Relaxed point defects in AlZnPS (Pmc21)

Each is one defect in a periodic cell, named by the atoms that it adds and removes. Nearby atoms may have rearranged, and its site needn't be the most stable one. Unless it was free, the lattice is the bulk crystal's, which may come from another functional.

Cu in place of one Zn atom (Al16CuP16S16Zn15, charge -1), relaxed in r2SCAN:
64
Lattice="-7.6823 0 6.3079 7.6823 0 6.3079 0 13.2562 0" pbc="T T T"
Cu -0.002 5.479 0.146
P -1.924 2.221 2.342
P 1.923 2.22 2.341
P 0.001 12.103 2.316
S -0.001 5.565 2.445
S -1.91 8.835 2.417
S 1.912 8.834 2.419
Al -0.001 1.101 3.089
Zn -1.887 4.409 3.164
Zn 1.886 4.409 3.161
Al -1.918 11.023 3.152
Al 1.919 11.023 3.152
Zn -3.829 7.741 3.273
Zn 0.002 7.697 3.272
Zn 3.833 7.741 3.273
P -3.843 1.155 5.474
P 0.004 1.156 5.469
P 3.845 1.153 5.474
P -5.758 11.039 5.501
P -1.921 11.036 5.501
P 1.925 11.038 5.502
P 5.765 11.039 5.502
S -5.782 4.437 5.584
S -1.918 4.424 5.582
S 1.921 4.427 5.581
S 5.786 4.436 5.584
S -3.845 7.681 5.615
S 0.005 7.69 5.624
S 3.85 7.679 5.615
Al 0.001 12.165 6.249
Al -1.921 2.231 6.307
Al 1.926 2.235 6.307
Al -5.762 2.267 6.295
Al 5.762 2.266 6.295
Zn -5.804 8.843 6.3
Zn 5.807 8.843 6.299
Zn -1.926 8.854 6.324
Zn 1.934 8.856 6.326
Al -3.841 12.168 6.253
Al 3.847 12.166 6.253
Zn -3.876 5.488 6.423
Zn 0.003 5.514 6.444
Zn 3.882 5.488 6.425
P -3.841 12.102 8.629
P 0 12.102 8.624
P 3.842 12.101 8.63
P -1.921 2.221 8.654
P 1.919 2.22 8.654
S -1.918 8.831 8.73
S 1.92 8.83 8.731
S -3.845 5.57 8.772
S -0.001 5.568 8.775
S 3.843 5.57 8.771
Al -3.843 1.099 9.407
Al -0.001 1.097 9.41
Al 3.842 1.099 9.407
Zn -1.928 4.394 9.525
Zn 1.925 4.393 9.524
Al -1.92 11.026 9.464
Al 1.921 11.025 9.463
Zn 0 7.732 9.639
P 0 1.162 11.782
S 0.002 7.642 11.942
Al 0.003 12.172 12.554

Cu in place of one Zn atom (Al16CuP16S16Zn15, charge +1), relaxed in r2SCAN:
64
Lattice="-7.6823 0 6.3079 7.6823 0 6.3079 0 13.2562 0" pbc="T T T"
Zn -0.014 5.532 0.112
P 0.01 12.117 2.332
P -1.936 2.21 2.355
P 1.916 2.29 2.361
S 0.017 5.487 2.43
S -1.904 8.813 2.412
S 1.924 8.806 2.407
Al -0.004 1.121 3.114
Zn -1.922 4.403 3.155
Cu 1.921 4.454 3.184
Al -1.907 11.007 3.161
Al 1.921 10.999 3.153
Zn -3.837 7.737 3.261
Zn 0.014 7.676 3.258
Zn 3.839 7.683 3.262
P -3.849 1.184 5.508
P -0.001 1.171 5.493
P 3.839 1.17 5.495
S 1.925 4.414 5.53
S -5.758 4.482 5.544
P -5.767 11.054 5.51
P -1.928 11.056 5.513
P 1.916 11.055 5.506
P 5.76 11.057 5.512
S -1.909 4.444 5.557
S 5.756 4.444 5.558
S -3.84 7.703 5.598
S 0.001 7.694 5.593
S 3.838 7.695 5.596
Al -5.767 2.317 6.296
Al -1.918 2.266 6.309
Al 1.916 2.26 6.318
Al 5.751 2.266 6.31
Zn -5.763 8.862 6.315
Zn -1.92 8.863 6.313
Zn 1.918 8.861 6.306
Zn 5.754 8.863 6.314
Al -3.853 12.187 6.263
Al -0.006 12.181 6.262
Al 3.835 12.18 6.264
Zn -3.82 5.532 6.429
Zn 0.025 5.513 6.411
Zn 3.819 5.512 6.41
P -3.855 12.129 8.642
P -0.001 12.097 8.647
P 3.843 12.091 8.648
P -1.9 2.215 8.662
P 1.923 2.213 8.668
S -3.848 5.499 8.745
S 0.011 5.567 8.747
S 3.843 5.568 8.747
S -1.933 8.823 8.717
S 1.921 8.822 8.712
Al -3.832 1.135 9.427
Al 0.012 1.087 9.425
Al 3.833 1.085 9.425
Zn -1.909 4.408 9.465
Zn 1.929 4.407 9.464
Al -1.931 11.016 9.469
Al 1.921 11.003 9.467
Zn -0.002 7.738 9.569
P 0.005 1.188 11.816
S -0.005 7.707 11.905
Al -0.002 12.189 12.569

Cu in place of one Zn atom (Al16CuP16S16Zn15, charge +3), relaxed in r2SCAN:
64
Lattice="-7.6823 0 6.3079 7.6823 0 6.3079 0 13.2562 0" pbc="T T T"
Zn -0.002 5.518 0.125
P 0.012 12.113 2.342
P -1.929 2.214 2.362
P 1.916 2.305 2.38
S -1.9 8.791 2.413
S 1.925 8.791 2.415
S 0.029 5.463 2.453
Al 0.006 1.109 3.094
Al -1.9 10.974 3.149
Al 1.928 10.975 3.142
Zn -1.931 4.408 3.167
Cu 1.932 4.448 3.198
Zn -3.835 7.729 3.279
Zn 0.02 7.667 3.274
Zn 3.841 7.678 3.276
P -3.851 1.167 5.511
P -0.005 1.156 5.5
P 3.835 1.162 5.505
S 1.92 4.437 5.533
P -5.775 11.035 5.516
P -1.932 11.036 5.515
P 1.91 11.035 5.51
P 5.748 11.039 5.515
S -1.919 4.444 5.565
S 5.757 4.444 5.567
S -5.756 4.463 5.557
S -3.851 7.697 5.611
S -0.01 7.69 5.601
S 3.829 7.697 5.602
Al -3.859 12.167 6.245
Al -0.013 12.162 6.246
Al 3.823 12.164 6.249
Al -5.769 2.301 6.286
Al -1.92 2.274 6.289
Al 1.911 2.276 6.288
Al 5.756 2.273 6.293
Zn -5.774 8.841 6.328
Zn -1.932 8.841 6.326
Zn 1.907 8.839 6.319
Zn 5.747 8.842 6.324
Zn -3.829 5.527 6.442
Zn 0.013 5.519 6.427
Zn 3.826 5.523 6.42
P -1.895 2.229 8.665
P 1.93 2.222 8.667
S -1.933 8.812 8.724
S 1.923 8.809 8.718
P -3.857 12.137 8.651
P 0.001 12.094 8.652
P 3.845 12.082 8.654
S -3.847 5.486 8.764
S 0.021 5.567 8.757
S 3.845 5.562 8.752
Al -3.81 1.135 9.413
Al 0.023 1.084 9.397
Al 3.847 1.074 9.397
Zn -1.892 4.424 9.474
Zn 1.935 4.414 9.475
Al -1.924 10.992 9.457
Al 1.927 10.974 9.459
Zn 0.001 7.735 9.587
P 0.002 1.168 11.815
S -0.012 7.695 11.922
Al -0.014 12.168 12.553

Cu in place of one Zn atom (Al16CuP16S16Zn15, atomic moments summing to 0.7 μB), relaxed in r2SCAN:
64
Lattice="-7.6823 0 6.3079 7.6823 0 6.3079 0 13.2562 0" pbc="T T T"
Zn -0.009 5.514 0.118
P -1.937 2.205 2.346
P 0.01 12.114 2.316
P 1.918 2.282 2.355
S 0.01 5.497 2.44
S -1.901 8.818 2.416
S 1.924 8.81 2.414
Al -0.006 1.116 3.109
Zn -1.925 4.388 3.157
Cu 1.922 4.438 3.198
Al -1.91 11.021 3.154
Al 1.919 11.012 3.152
Zn -3.836 7.74 3.263
Zn 0.013 7.677 3.264
Zn 3.837 7.68 3.267
P 0 1.147 5.479
P 3.841 1.148 5.479
P -3.846 1.154 5.485
P -5.762 11.033 5.5
P -1.92 11.034 5.501
P 1.921 11.03 5.498
P 5.759 11.034 5.501
S -5.76 4.442 5.556
S -1.917 4.415 5.564
S 1.923 4.389 5.553
S 5.762 4.415 5.564
S -3.836 7.686 5.602
S 0.004 7.661 5.606
S 3.84 7.661 5.608
Al -1.918 2.224 6.307
Al 1.92 2.22 6.317
Al 5.758 2.224 6.308
Al -5.764 2.26 6.299
Zn 1.922 8.849 6.307
Zn -5.76 8.854 6.318
Zn -1.912 8.853 6.315
Zn 5.755 8.853 6.315
Al -3.844 12.16 6.251
Al 0.001 12.156 6.253
Al 3.838 12.158 6.254
Zn -3.829 5.515 6.428
Zn 0.02 5.479 6.42
Zn 3.823 5.477 6.42
P -3.857 12.118 8.625
P 0 12.087 8.628
P 3.843 12.086 8.629
P -1.905 2.21 8.654
P 1.918 2.202 8.661
S -3.847 5.506 8.749
S -1.936 8.825 8.724
S 1.92 8.823 8.717
S 0.009 5.569 8.759
S 3.837 5.568 8.76
Al -3.835 1.122 9.418
Al 0.004 1.077 9.415
Al 3.833 1.077 9.415
Zn -1.915 4.393 9.465
Zn 1.923 4.383 9.47
Al -1.931 11.028 9.462
Al 1.921 11.014 9.461
Zn -0.005 7.741 9.572
P 0.004 1.154 11.793
S -0.003 7.686 11.911
Al 0.001 12.159 12.558

Cu in place of one Zn atom (Al16CuP16S16Zn15, charge +2, atomic moments summing to 0.7 μB), relaxed in r2SCAN:
64
Lattice="-7.6823 0 6.3079 7.6823 0 6.3079 0 13.2562 0" pbc="T T T"
Zn -0.004 5.519 0.112
P 0.011 12.111 2.333
P -1.933 2.204 2.355
P 1.915 2.295 2.368
S 0.018 5.468 2.439
S -1.897 8.798 2.404
S 1.924 8.797 2.403
Al -0.002 1.11 3.101
Al -1.906 10.985 3.146
Al 1.923 10.983 3.143
Zn -1.934 4.4 3.155
Cu 1.931 4.451 3.18
Zn -3.835 7.736 3.262
Zn 0.019 7.668 3.263
Zn 3.837 7.678 3.263
P -3.847 1.174 5.5
P -0.001 1.169 5.497
P 3.837 1.17 5.499
S 1.918 4.438 5.529
S -5.755 4.462 5.548
P -5.768 11.044 5.509
P -1.926 11.045 5.507
P 1.913 11.044 5.504
P 5.752 11.048 5.507
S -1.911 4.445 5.553
S 5.755 4.446 5.558
S -3.846 7.696 5.596
S -0.005 7.694 5.592
S 3.834 7.696 5.592
Al -3.851 12.173 6.244
Al -0.007 12.171 6.245
Al 3.829 12.17 6.248
Al -5.765 2.297 6.283
Al -1.919 2.274 6.292
Al 1.916 2.278 6.295
Al 5.757 2.273 6.294
Zn -5.769 8.847 6.314
Zn -1.928 8.849 6.312
Zn 1.913 8.848 6.306
Zn 5.753 8.849 6.312
Zn -3.823 5.527 6.427
Zn 0.015 5.523 6.419
Zn 3.823 5.523 6.413
P -3.858 12.126 8.642
P 0.001 12.084 8.643
P 3.843 12.079 8.645
P -1.898 2.212 8.66
P 1.925 2.213 8.666
S -3.837 5.487 8.749
S 3.842 5.565 8.746
S -1.937 8.814 8.713
S 1.921 8.81 8.706
S 0.016 5.567 8.752
Al -3.821 1.127 9.414
Al 0.016 1.074 9.399
Al 3.84 1.071 9.4
Zn -1.894 4.407 9.466
Zn 1.931 4.409 9.465
Al -1.928 10.998 9.455
Al 1.923 10.98 9.456
Zn -0.003 7.739 9.573
P 0.002 1.175 11.807
S -0.009 7.695 11.908
Al -0.007 12.173 12.552
